Relaxed structures from a DFT study of these cases:
- an O vacancy with 2 Al in place of 2 Hf beside it near the interface of amorphous HfO2 on amorphous InGa3Zn2O8
- an O vacancy near the interface of amorphous HfO2 on amorphous InGa3Zn2O8

They can include metastable forms and reference structures, such as a clean host or a free molecule. Learned potentials proposed many of the starting structures, and made any amorphous part.

A periodic cell (Al2Ga30Hf38In10O159Zn20), relaxed in r2SCAN:
259
Lattice="11 0 0 0 11 0 0 0 25.96" pbc="T T T"
Ga 0.887 4.829 0.162
O 0.663 1.322 0.372
Ga 1.811 9.351 0.549
O 4.512 5.727 0.733
O 4.277 10.982 0.659
O 0.512 8.065 0.824
O 10.285 5.825 0.92
O 3.446 8.444 0.902
Zn 4.777 1.876 0.996
In 9.761 2.434 1.101
O 7.707 9.939 1.295
Zn 7.301 0.834 1.695
O 1.828 5.496 1.665
O 7.188 5.845 1.688
Zn 7.086 7.956 1.778
In 9.788 9.781 1.822
O 1.043 10.359 1.944
Zn 5.695 4.572 2.044
Ga 1.405 1.28 2.133
O 6.227 2.623 2.131
Ga 4.495 9.768 2.087
O 3.16 2.014 2.191
Ga 0.497 6.761 2.256
O 0.582 3.015 2.388
O 9.021 7.757 2.37
O 9.346 0.84 2.467
Ga 8.886 5.614 2.543
In 3.455 6.758 2.452
O 8.91 3.721 2.574
Zn 2.614 3.831 2.691
O 5.224 8.071 2.845
O 5.764 0.055 2.962
O 1.693 7.849 3.149
O 4.225 4.891 3.37
O 3.34 10.141 3.484
Zn 7.533 2.874 3.621
O 10.585 5.785 3.554
Zn 4.011 0.987 3.729
Ga 1.489 9.659 3.737
Ga 0.133 4.05 3.89
O 10.288 9.628 3.987
O 1.164 0.756 4.08
O 8.164 6.045 4.308
In 10.071 0.783 4.505
In 9.048 7.947 4.533
Ga 6.727 10.663 4.46
O 1.875 4.231 4.565
Ga 5.424 7.906 4.695
O 7.082 8.898 4.705
O 8.003 0.985 4.922
O 3.417 6.881 4.87
O 10.23 2.96 5.066
O 6.586 3.548 5.116
Ga 3.43 5.042 5.146
O 3.631 1.941 5.298
Ga 7.168 5.199 5.552
O 1.584 9.336 5.596
O 5.845 6.451 5.698
O 5.824 0.287 5.937
In 1.824 1.305 6.064
Ga 2.7 8.016 6.099
Zn 5.026 2.885 6.151
O 4.505 8.728 6.281
O 9.704 7.907 6.522
O 10.768 0.336 6.568
Ga 7.451 1.143 6.749
Zn 0 9.33 6.723
Ga 10.361 3.418 6.843
O 4.03 4.514 6.824
Ga 4.647 10.425 7.039
O 7.856 5.204 7.283
O 10.458 5.175 7.321
O 0.944 2.647 7.415
Zn 5.63 7.296 7.375
O 2.96 0.078 7.463
O 6.241 2.306 7.583
O 9.003 2.322 7.587
Ga 9.047 6.616 7.686
O 1.929 7.471 7.682
O 8.273 10.784 7.79
O 7.355 7.662 8.231
Ga 9.897 0.632 8.254
Zn 0.826 5.924 8.331
O 5.729 10.354 8.504
In 7.552 3.632 8.678
Ga 4.086 4.683 8.725
O 0.317 9.901 8.713
O 4.475 6.785 8.819
Ga 7.38 9.435 8.834
Ga 2.109 10.495 9.005
Zn 5.585 1.322 9.12
Zn 1.553 2.728 9.184
O 3.541 2.949 9.234
O 10.082 6.858 9.354
Ga 2.785 7.5 9.379
O 2.386 5.548 9.547
O 5.817 4.647 9.557
O 3.345 9.281 9.663
Ga 10.604 8.716 10.033
O 9.909 1.021 10.101
O 7.14 2.023 10.114
O 8.829 9.387 10.126
O 1.796 0.892 10.156
In 6.161 6.669 10.166
O 8.58 4.243 10.404
O 1.263 7.867 10.524
O 6.319 8.877 10.489
O 0.634 3.697 10.595
O 4.832 0.659 10.698
Ga 9.306 5.87 10.836
Ga 4.769 9.855 10.781
Ga 8.311 0.962 11.047
In 3.425 1.996 11.175
O 7.923 6.956 11.183
Ga 1.8 4.935 11.271
Zn 0.358 0.339 11.398
Zn 7.115 3.476 11.581
Ga 7.841 8.863 11.702
O 3.224 3.945 11.938
O 4.935 6.659 11.886
O 10.877 9.497 11.885
In 10.252 3.187 12.153
O 7.646 10.75 12.27
O 10.025 5.276 12.396
Ga 1.047 8.004 12.433
O 8.382 2.189 12.531
Ga 4.589 5.024 12.546
O 4.575 9.48 12.53
O 1.637 6.19 12.585
O 0.173 1.462 12.901
O 2.951 1.107 12.977
O 5.9 3.833 12.956
Zn 5.677 8.049 13.205
O 7.632 8.245 13.44
O 0.766 3.902 13.617
O 10.572 7.507 13.636
Zn 3.319 10.286 13.678
Al 0.216 5.649 13.789
O 2.229 8.538 13.791
Zn 10.113 9.465 13.84
Hf 7.477 0.879 14.124
Hf 1.743 2.253 14.07
O 4.172 5.335 14.346
Zn 8.742 6.976 14.469
Hf 3.156 7.047 14.775
O 8.871 10.705 14.832
O 5.79 1.878 14.906
O 5.005 7.888 15
O 0.364 10.384 14.994
Hf 5.315 3.826 15.139
O 8.75 2.301 15.23
O 9.855 5.351 15.2
O 1.461 5.957 15.15
O 6.211 10.464 15.233
O 3.211 2.935 15.431
O 7.091 4.806 15.488
O 3.123 10.617 15.57
O 0.914 1.741 15.807
Al 8.696 4.036 15.785
Hf 10.117 0.836 16.003
O 7.999 7.583 16.199
Hf 4.785 0.539 16.264
Hf 6.305 8.719 16.373
Hf 1.369 9.399 16.388
O 2.772 7.812 16.592
O 10.902 7.788 16.707
Hf 0.412 5.769 16.824
O 0.039 3.764 16.982
O 5.322 4.001 17.141
Hf 2 2.898 17.177
O 10.464 10.252 17.422
O 8.518 4.246 17.541
O 6.156 1.203 17.646
O 5.545 7.215 17.618
O 4.991 9.825 17.641
Hf 6.852 5.563 17.737
O 9.576 1.627 17.838
O 3.623 1.737 17.834
O 2.132 4.875 17.807
Hf 9.2 8.351 17.762
O 7.616 9.64 17.853
O 2.261 10.012 18.015
Hf 3.715 8.127 18.429
O 1.17 1.668 18.61
O 8.263 6.763 18.71
Hf 5.384 2.78 18.81
Hf 10.073 3.488 18.788
O 10.775 5.713 18.81
O 1.754 7.608 19.112
Hf 10.237 0.289 19.214
Hf 6.603 10.956 19.228
Hf 2.794 0.45 19.359
O 6.205 4.704 19.417
O 3.862 6.345 19.534
O 10.151 8.417 19.556
O 7.051 2.06 19.833
Hf 1.798 5.644 19.777
O 4.768 0.919 19.982
O 3.564 9.422 20.078
O 8.498 10.749 20.103
O 0.795 3.86 20.193
O 8.922 4.418 20.176
O 0.903 10.715 20.24
O 9.989 1.977 20.383
O 4.254 3.397 20.398
Hf 9.484 6.389 20.41
Hf 0.947 8.721 20.593
O 6.264 9.741 20.912
O 2.455 1.568 21.144
Hf 4.74 5.302 21.1
Hf 7.655 3.278 21.301
O 0.4 6.715 21.258
O 8.149 7.636 21.339
Hf 0.647 2.292 21.457
O 2.676 5.564 21.638
Hf 8.181 9.588 21.807
Hf 4.498 9.04 21.865
Hf 4.28 1.996 22.006
O 6.626 4.883 21.968
O 5.331 7.146 21.952
O 10.324 9.436 21.958
O 2.364 8.385 22.105
O 9.11 5.587 22.42
O 6.274 2.134 22.519
O 4.323 10.955 22.535
O 8.752 2.749 22.921
O 4.242 3.953 22.872
Hf 7.246 6.638 22.916
Hf 1.685 6.708 23.022
O 0.522 3.452 23.079
O 0.466 0.916 23.205
O 7.155 8.698 23.44
O 8.709 10.715 23.495
Hf 9.707 4.315 23.831
Hf 10.722 10.139 23.76
O 3.207 1.693 24.021
O 0.404 8.179 23.951
O 4.288 8.899 24.025
Hf 7.138 2.185 24.414
O 3.14 6.317 24.363
O 0.34 5.757 24.469
O 5.812 5.939 24.459
Hf 1.299 2.148 24.643
Hf 3.952 10.838 24.556
O 6.109 0.286 24.716
O 8.495 6.626 24.681
Hf 4.168 4.449 24.757
O 1.924 10.287 24.944
O 8.051 3.942 25.006
Hf 7.516 9.902 25.117
O 5.449 2.982 25.398
Hf 10.234 7.329 25.353
Hf 4.642 7.426 25.355
O 10.7 3.469 25.51
O 2.353 3.806 25.456
O 9.63 9.386 25.496
Zn 7.259 5.502 25.782
O 8.248 1.305 25.901
O 6.305 8.346 25.952

A periodic cell (Al2Ga30Hf38In10O159Zn20), relaxed in r2SCAN:
259
Lattice="11 0 0 0 11 0 0 0 25.96" pbc="T T T"
Ga 0.873 4.832 0.172
O 0.644 1.333 0.384
Ga 1.808 9.355 0.556
O 4.277 10.988 0.644
O 4.518 5.74 0.728
O 0.556 8.026 0.789
O 10.275 5.828 0.935
O 3.454 8.46 0.898
Zn 4.755 1.889 0.982
In 9.736 2.443 1.103
O 7.697 9.958 1.311
Zn 7.277 0.857 1.71
O 1.836 5.486 1.666
O 7.195 5.875 1.703
Zn 7.078 7.975 1.796
In 9.776 9.827 1.855
O 1.018 10.353 1.948
Ga 1.398 1.289 2.144
O 6.208 2.639 2.123
Zn 5.7 4.598 2.06
Ga 4.484 9.781 2.089
O 3.152 2.027 2.183
Ga 0.516 6.767 2.253
O 0.569 3.02 2.411
O 9.042 7.793 2.353
O 9.313 0.879 2.496
In 3.464 6.762 2.461
O 8.891 3.731 2.562
Ga 8.902 5.619 2.552
Zn 2.641 3.841 2.711
O 5.211 8.086 2.859
O 5.764 0.072 2.978
O 1.714 7.856 3.143
O 4.248 4.912 3.381
O 10.608 5.795 3.55
O 3.327 10.18 3.475
Zn 7.505 2.934 3.612
Zn 4.046 1.018 3.72
Ga 1.492 9.655 3.764
Ga 0.18 4.077 3.916
O 10.294 9.678 4.012
O 1.171 0.771 4.076
O 8.2 6.055 4.315
In 10.078 0.865 4.539
In 9.037 7.979 4.51
Ga 6.732 10.667 4.472
O 1.926 4.251 4.576
Ga 5.397 7.893 4.721
O 7.066 8.899 4.685
O 3.459 6.885 4.907
O 8.014 0.964 4.999
O 10.288 3.039 5.141
O 6.63 3.601 5.125
Ga 3.493 5.034 5.193
O 3.721 2.011 5.272
Ga 7.25 5.225 5.617
O 1.583 9.267 5.617
O 5.912 6.467 5.724
O 5.825 0.242 5.981
In 1.903 1.351 6.01
Zn 5.125 2.897 6.205
Ga 2.704 7.963 6.186
O 4.529 8.713 6.342
O 9.679 7.997 6.474
O 10.839 0.437 6.566
Zn 10.951 9.42 6.662
Ga 7.385 1.036 6.807
Ga 10.549 3.567 6.906
O 4.119 4.498 6.866
Ga 4.68 10.388 7.135
O 2.977 0.057 7.383
O 1.17 2.768 7.362
O 7.932 5.285 7.361
O 10.569 5.313 7.42
Zn 5.743 7.35 7.388
O 6.408 2.362 7.613
Ga 9.14 6.719 7.693
O 9.284 2.498 7.787
O 2.012 7.375 7.774
O 8.375 10.862 7.862
Ga 9.992 0.761 8.272
O 7.41 7.785 8.302
O 5.806 10.52 8.582
O 0.279 9.981 8.678
In 7.771 3.653 8.782
Ga 4.293 4.704 8.783
Zn 0.776 5.958 8.759
O 4.671 6.71 8.824
Ga 2.149 10.283 8.862
Zn 1.94 2.605 9.031
Ga 7.408 9.537 8.951
Zn 5.576 1.532 9.254
O 3.917 2.866 9.269
O 10.028 7.208 9.316
Ga 2.955 7.38 9.416
O 3.541 9.191 9.409
O 6.059 4.624 9.64
O 2.701 5.442 9.715
O 2.075 0.654 10.04
Ga 10.588 8.871 10.047
O 7.295 2.006 10.148
O 10.027 1.15 10.183
In 6.378 6.669 10.173
O 8.782 9.682 10.3
O 0.212 5.2 10.544
O 1.371 7.985 10.451
O 6.314 8.882 10.583
Ga 4.74 9.888 10.714
O 1.374 2.98 10.831
O 8.775 4.33 10.761
O 4.962 0.684 10.903
Ga 9.671 6.104 10.996
Ga 8.343 0.76 11.06
In 3.417 1.964 11.239
Zn 0.659 0.398 11.267
O 8.121 7.033 11.254
Ga 1.849 4.853 11.392
In 10.333 3.018 11.538
Zn 7.217 3.428 11.684
O 5.075 6.553 11.807
Ga 7.759 8.832 11.893
O 10.988 9.551 11.89
O 3.248 3.823 12.264
Ga 1.111 7.89 12.319
O 4.111 9.284 12.322
O 7.612 10.686 12.408
O 8.435 2.07 12.535
Ga 4.633 4.997 12.55
O 2.249 6.356 12.604
O 10.543 6.801 12.664
O 0.095 1.365 12.851
O 2.775 1.083 13.028
O 6.015 3.893 13.044
O 0.484 4.06 13.124
Zn 5.357 8.027 13.116
O 7.253 8.089 13.532
Zn 10.353 10.54 13.47
Zn 3.178 10.261 13.613
Hf 1.674 2.493 13.865
Al 10.922 5.56 13.888
O 1.832 8.57 14.002
Hf 7.46 1.016 14.12
O 4.155 5.335 14.351
Zn 7.884 6.549 14.537
Hf 2.953 6.9 14.579
O 9.397 5.26 14.705
O 8.87 10.853 14.794
O 5.731 1.916 14.925
O 4.665 7.973 14.941
O 1.163 5.883 15.105
O 0.314 10.562 15.136
Hf 5.315 3.9 15.158
O 6.162 10.479 15.219
O 8.713 2.381 15.297
O 3.057 3.046 15.325
O 3.104 10.572 15.506
O 0.704 2.052 15.573
O 6.793 5.2 15.566
Al 9.159 4.005 15.936
Hf 10.036 0.92 16.073
Hf 1.454 9.367 16.126
Hf 4.751 0.547 16.224
O 7.859 7.629 16.23
Hf 6.132 8.704 16.283
O 2.545 7.49 16.57
O 10.833 7.909 16.673
O 10.873 4.12 16.816
Hf 1.901 2.936 17.045
O 5.273 3.941 17.145
Hf 0.795 6.182 17.108
O 8.423 4.327 17.501
O 10.024 10.352 17.479
O 5.384 7.205 17.571
O 4.803 9.789 17.567
O 6.054 1.167 17.653
O 3.498 1.741 17.726
Hf 6.776 5.601 17.709
Hf 9.051 8.422 17.723
O 9.529 1.837 17.855
O 2.162 4.769 17.935
O 7.368 9.582 17.882
O 2.099 9.905 17.91
O 1.046 1.657 18.428
Hf 3.621 8.066 18.366
O 8.175 6.793 18.715
Hf 5.28 2.775 18.81
Hf 10.036 3.644 18.794
O 10.738 5.7 18.836
O 1.626 7.427 18.948
Hf 2.662 0.429 19.241
Hf 10.11 0.399 19.199
Hf 6.487 10.925 19.232
O 6.08 4.706 19.419
O 10.109 8.357 19.512
O 3.794 6.402 19.629
O 6.937 2.041 19.828
O 4.62 0.888 19.92
Hf 1.781 5.562 19.927
O 3.369 9.366 20.015
O 8.817 4.461 20.137
O 0.788 10.716 20.134
O 8.405 10.75 20.083
O 0.735 3.828 20.218
O 9.87 2.056 20.426
O 4.137 3.398 20.394
Hf 9.422 6.437 20.384
Hf 0.906 8.708 20.475
O 6.168 9.729 20.932
O 2.345 1.549 21.06
Hf 4.755 5.281 21.108
O 0.399 6.714 21.233
Hf 7.629 3.233 21.281
O 8.083 7.653 21.325
Hf 0.551 2.267 21.503
O 2.653 5.536 21.732
Hf 4.384 9.008 21.83
Hf 8.122 9.592 21.804
O 10.291 9.431 21.908
Hf 4.187 1.971 21.971
O 6.628 4.866 21.966
O 5.299 7.143 21.97
O 2.283 8.395 22.071
O 9.109 5.606 22.386
O 6.207 2.115 22.484
O 4.217 10.929 22.488
O 8.69 2.773 22.943
O 4.24 3.937 22.867
Hf 7.233 6.633 22.916
Hf 1.64 6.732 23.05
O 0.461 3.454 23.096
O 0.431 0.908 23.208
O 7.207 8.671 23.481
O 8.689 10.723 23.475
Hf 10.681 10.122 23.726
Hf 9.637 4.367 23.867
O 0.343 8.175 23.94
O 3.153 1.684 23.974
O 4.271 8.895 23.992
Hf 7.089 2.177 24.392
O 3.112 6.344 24.38
O 0.317 5.764 24.485
O 5.8 5.945 24.455
Hf 3.922 10.835 24.532
Hf 1.261 2.16 24.649
O 6.072 0.276 24.662
Hf 4.146 4.463 24.742
O 8.518 6.504 24.667
O 1.912 10.279 24.942
O 8.007 3.91 25.049
Hf 7.504 9.932 25.138
O 5.403 2.975 25.379
O 2.331 3.806 25.438
Hf 10.205 7.338 25.378
Hf 4.637 7.44 25.354
O 10.669 3.48 25.516
O 9.609 9.384 25.496
Zn 7.219 5.485 25.805
O 8.201 1.27 25.881
O 6.303 8.363 25.955

A periodic cell (Al2Ga30Hf38In10O159Zn20), relaxed in r2SCAN:
259
Lattice="11 0 0 0 11 0 0 0 25.96" pbc="T T T"
Ga 0.893 4.843 0.168
O 0.664 1.332 0.368
Ga 1.82 9.358 0.549
O 4.519 5.74 0.732
O 4.282 10.994 0.658
O 0.543 8.054 0.81
O 10.288 5.835 0.926
O 3.458 8.457 0.903
Zn 4.777 1.89 0.995
In 9.757 2.447 1.097
O 7.706 9.951 1.304
Zn 7.299 0.848 1.7
O 1.834 5.504 1.673
O 7.194 5.861 1.692
Zn 7.093 7.968 1.784
In 9.787 9.8 1.827
O 1.038 10.365 1.939
Zn 5.699 4.586 2.048
Ga 1.404 1.291 2.129
O 6.228 2.636 2.131
Ga 4.5 9.782 2.087
O 3.16 2.025 2.189
Ga 0.501 6.771 2.258
O 0.582 3.026 2.387
O 9.035 7.773 2.369
O 9.346 0.857 2.469
Ga 8.893 5.624 2.543
In 3.459 6.772 2.453
O 8.91 3.731 2.574
Zn 2.62 3.841 2.693
O 5.229 8.084 2.847
O 5.765 0.068 2.966
O 1.694 7.863 3.151
O 4.23 4.905 3.371
O 3.34 10.155 3.478
Zn 7.535 2.885 3.623
O 10.59 5.795 3.557
Zn 4.011 0.999 3.728
Ga 1.489 9.674 3.736
Ga 0.14 4.06 3.89
O 10.29 9.645 3.992
O 1.166 0.767 4.076
O 8.167 6.06 4.306
In 10.074 0.799 4.506
In 9.055 7.96 4.533
Ga 6.731 10.676 4.462
O 1.881 4.24 4.566
Ga 5.43 7.92 4.696
O 7.089 8.912 4.704
O 8.005 1.001 4.923
O 3.42 6.894 4.87
O 10.235 2.973 5.067
O 6.587 3.564 5.115
Ga 3.433 5.056 5.147
O 3.635 1.95 5.299
Ga 7.172 5.214 5.551
O 1.589 9.353 5.596
O 5.849 6.465 5.699
O 5.829 0.3 5.94
In 1.827 1.315 6.064
Ga 2.704 8.031 6.098
Zn 5.028 2.899 6.15
O 4.509 8.743 6.281
O 9.71 7.921 6.523
O 10.772 0.35 6.568
Zn 0.004 9.345 6.723
Ga 7.455 1.156 6.751
Ga 10.366 3.431 6.844
O 4.034 4.528 6.824
Ga 4.651 10.439 7.041
O 7.86 5.219 7.282
O 10.462 5.189 7.322
O 0.948 2.659 7.415
Zn 5.634 7.31 7.376
O 2.964 0.091 7.465
O 6.245 2.321 7.583
O 9.007 2.336 7.587
Ga 9.05 6.631 7.686
O 1.932 7.488 7.681
O 8.278 10.798 7.791
O 7.36 7.677 8.23
Ga 9.902 0.646 8.256
Zn 0.83 5.94 8.329
O 5.733 10.369 8.506
In 7.556 3.647 8.678
Ga 4.09 4.698 8.725
O 0.32 9.918 8.714
O 4.479 6.8 8.82
Ga 7.384 9.45 8.834
Ga 2.113 10.51 9.007
Zn 5.585 1.341 9.12
Zn 1.558 2.742 9.184
O 3.546 2.962 9.234
O 10.086 6.873 9.354
Ga 2.789 7.515 9.378
O 2.391 5.563 9.545
O 5.821 4.662 9.557
O 3.348 9.296 9.666
Ga 10.607 8.731 10.033
O 9.912 1.037 10.102
O 7.143 2.038 10.114
O 8.833 9.402 10.126
O 1.799 0.908 10.158
In 6.164 6.684 10.168
O 8.584 4.258 10.404
O 1.267 7.881 10.523
O 6.323 8.892 10.489
O 0.637 3.711 10.594
O 4.834 0.675 10.698
Ga 9.309 5.885 10.836
Ga 4.774 9.871 10.782
Ga 8.313 0.978 11.048
In 3.429 2.012 11.178
O 7.926 6.971 11.183
Ga 1.803 4.951 11.269
Zn 0.361 0.354 11.399
Zn 7.118 3.491 11.581
Ga 7.846 8.878 11.702
O 3.229 3.962 11.935
O 4.939 6.676 11.888
O 10.88 9.511 11.884
In 10.256 3.202 12.152
O 7.65 10.765 12.271
O 10.029 5.29 12.395
Ga 1.052 8.019 12.432
O 8.384 2.205 12.532
Ga 4.592 5.041 12.547
O 4.584 9.5 12.533
O 1.64 6.204 12.583
O 0.176 1.476 12.902
O 2.954 1.123 12.979
O 5.901 3.848 12.956
Zn 5.682 8.065 13.207
O 7.637 8.261 13.44
O 0.77 3.916 13.618
O 10.576 7.522 13.636
Zn 3.325 10.302 13.678
Al 0.22 5.664 13.788
O 2.236 8.553 13.786
Zn 10.116 9.478 13.841
Hf 7.481 0.894 14.125
Hf 1.744 2.267 14.072
O 4.175 5.351 14.347
Zn 8.746 6.991 14.47
Hf 3.16 7.064 14.775
O 8.875 10.72 14.833
O 5.793 1.893 14.908
O 5.009 7.904 15.001
O 0.367 10.398 14.995
Hf 5.318 3.841 15.139
O 1.465 5.974 15.149
O 8.754 2.316 15.23
O 9.859 5.367 15.199
O 6.215 10.48 15.236
O 3.212 2.951 15.432
O 7.093 4.823 15.484
O 3.127 10.633 15.57
O 0.917 1.755 15.809
Al 8.698 4.053 15.782
Hf 10.12 0.851 16.005
O 8.004 7.601 16.199
Hf 4.789 0.553 16.267
Hf 6.309 8.734 16.375
Hf 1.372 9.415 16.391
O 2.774 7.828 16.591
O 10.905 7.805 16.708
Hf 0.415 5.785 16.823
O 0.043 3.78 16.981
O 5.328 4.013 17.14
Hf 2.003 2.914 17.178
O 10.467 10.269 17.426
O 8.521 4.262 17.536
O 5.548 7.23 17.617
O 4.993 9.839 17.641
O 6.16 1.216 17.652
Hf 6.855 5.578 17.737
O 9.578 1.643 17.84
O 3.626 1.753 17.837
O 2.135 4.891 17.808
Hf 9.204 8.368 17.764
O 7.618 9.655 17.859
O 2.267 10.03 18.015
Hf 3.719 8.144 18.428
O 1.171 1.685 18.611
O 8.266 6.778 18.708
Hf 5.389 2.796 18.812
Hf 10.075 3.503 18.785
O 10.778 5.729 18.808
O 1.758 7.625 19.112
Hf 10.241 0.307 19.218
Hf 6.608 10.972 19.236
Hf 2.796 0.468 19.362
O 6.202 4.724 19.415
O 3.865 6.363 19.536
O 10.155 8.432 19.558
O 7.055 2.075 19.837
Hf 1.802 5.661 19.776
O 4.77 0.935 19.986
O 3.57 9.437 20.078
O 8.504 10.765 20.109
O 0.796 3.878 20.193
O 8.919 4.431 20.164
O 0.909 10.728 20.239
O 9.99 1.995 20.389
O 4.256 3.413 20.398
Hf 9.488 6.401 20.406
Hf 0.95 8.736 20.596
O 6.271 9.758 20.924
O 2.454 1.59 21.146
Hf 4.744 5.317 21.1
Hf 7.667 3.291 21.307
O 0.404 6.729 21.257
O 8.156 7.649 21.339
Hf 0.647 2.317 21.463
O 2.679 5.577 21.638
Hf 8.191 9.6 21.813
Hf 4.5 9.053 21.864
Hf 4.283 2.01 22.006
O 6.629 4.893 21.967
O 5.34 7.161 21.954
O 10.331 9.455 21.96
O 2.369 8.398 22.107
O 9.114 5.587 22.403
O 6.278 2.147 22.519
O 4.318 10.968 22.533
O 8.751 2.77 22.937
O 4.246 3.967 22.872
Hf 7.256 6.646 22.912
Hf 1.69 6.72 23.023
O 0.515 3.474 23.086
O 0.471 0.932 23.207
O 7.188 8.699 23.455
O 8.717 10.731 23.502
Hf 10.729 10.154 23.765
Hf 9.697 4.347 23.851
O 0.4 8.189 23.945
O 3.207 1.707 24.023
O 4.303 8.913 24.026
Hf 7.14 2.191 24.415
O 3.15 6.333 24.361
O 0.35 5.771 24.476
O 5.822 5.949 24.459
Hf 1.299 2.168 24.642
Hf 3.953 10.852 24.555
O 6.109 0.294 24.71
O 8.524 6.581 24.669
Hf 4.173 4.462 24.758
O 1.928 10.291 24.942
O 8.056 3.935 25.037
Hf 7.523 9.921 25.126
O 5.45 2.991 25.397
Hf 10.241 7.342 25.356
Hf 4.654 7.438 25.355
O 10.704 3.485 25.515
O 2.358 3.821 25.458
O 9.636 9.392 25.506
Zn 7.258 5.505 25.787
O 8.248 1.296 25.901
O 6.323 8.351 25.951
